Relaxed structures: Cmce Bi2TeO6(010) on I4/mmm SrO2(001)

2 cells of Bi2TeO6(010) on 5 of SrO2(001), with [101] along [120]; the film is strained by +4.1% and +3.9% in the plane and −3.5% along its normal. The learned potential PET-MAD placed the film on the substrate, for up to three pairs of terminations. DFT then relaxed up to 6 Å on each side of the interface, with the rest of the substrate held and the rest of the film rigid, and the same atoms of each slab alone.

The strained slab of Cmce Bi2TeO6(010) alone (24 Bi, 72 O and 12 Te atoms), relaxed in r2SCAN+rVV10:
108
Lattice="3.5317 7.0633 0 -7.0633 3.5317 0 0 0 38.4" pbc="T T F"
O -4.52 2.463 7.125
O 0.78 4.23 7.124
O -5.662 5.023 7.149
O -0.366 6.788 7.149
Bi 0.124 2.656 8.236
Bi -4.196 4.139 8.245
Bi 1.101 5.906 8.245
Bi -1.644 7.952 8.238
O -5.915 3.318 9.415
O -0.617 5.084 9.415
O -5.093 6.64 9.416
O 0.203 8.406 9.416
O -1.024 0.752 10.729
O -2.79 6.05 10.73
O -2.138 3.329 10.854
O -3.904 8.627 10.855
Te -2.861 1.493 11.232
Te -6.411 3.274 11.23
Te -1.114 5.04 11.23
Te -4.627 6.791 11.232
O -5.383 4.962 11.62
O -0.085 6.727 11.62
O 0.599 4.025 11.717
O -1.166 9.321 11.717
O -2.451 1.534 13.046
O -1.526 5.016 13.041
O -4.217 6.832 13.046
O -3.292 10.313 13.041
Bi -0.309 2.36 13.993
Bi -3.675 4.181 13.982
Bi 1.623 5.946 13.982
Bi -2.074 7.658 13.993
O -1.107 0.616 15.245
O -4.636 2.393 15.205
O -1.994 3.278 15.228
O 0.662 4.159 15.205
O -5.517 5.036 15.19
O -2.873 5.914 15.245
O -0.22 6.802 15.19
O -3.76 8.575 15.228
Bi -6.324 3.299 16.441
Bi -1.026 5.065 16.441
Bi -4.722 6.771 16.443
Bi 0.576 8.537 16.443
O 0.196 2.412 17.392
O -4.173 4.131 17.396
O 1.125 5.897 17.396
O -1.57 7.709 17.392
O -1.982 3.282 18.697
O -3.748 8.579 18.697
O -1.102 0.621 18.854
O -2.868 5.918 18.854
Te -0.221 2.387 19.195
Te -3.748 4.153 19.198
Te 1.549 5.918 19.198
Te -1.987 7.684 19.195
O -4.631 2.386 19.534
O 0.667 4.152 19.534
O -5.527 5.021 19.682
O -0.229 6.787 19.682
O -0.643 2.367 20.997
O -3.334 4.183 21.001
O 1.963 5.949 21.001
O -2.409 7.664 20.997
Bi -2.792 1.532 21.937
Bi -1.191 5.009 21.949
Bi -4.558 6.829 21.937
Bi -2.957 10.306 21.949
O -4.634 2.387 23.146
O 0.663 4.153 23.146
O -1.111 0.629 23.183
O -1.99 3.265 23.201
O -5.519 5.042 23.16
O -2.877 5.927 23.183
O -0.221 6.808 23.16
O -3.756 8.563 23.201
Bi -0.143 2.416 24.396
Bi -3.839 4.123 24.399
Bi 1.459 5.889 24.399
Bi -1.909 7.714 24.396
O -5.985 3.295 25.347
O -0.687 5.061 25.347
O -5.056 6.78 25.352
O 0.242 8.546 25.352
O -1.089 0.661 26.674
O -2.854 5.959 26.674
O -2.028 3.293 26.768
O -3.793 8.591 26.768
Te -2.883 1.516 27.172
Te -6.394 3.268 27.17
Te -1.097 5.034 27.17
Te -4.648 6.813 27.172
O -5.482 5.024 27.581
O -0.184 6.79 27.581
O -4.66 2.357 27.695
O 0.638 4.122 27.695
O -2.4 1.619 29.002
O -1.582 4.942 29
O -4.166 6.916 29.002
O -3.347 10.239 29
Bi -0.626 2.268 30.169
Bi -3.365 4.32 30.163
Bi 1.932 6.085 30.163
Bi -2.392 7.566 30.169
O -1.096 0.636 31.308
O -2.011 3.275 31.279
O -2.862 5.934 31.308
O -3.777 8.572 31.279
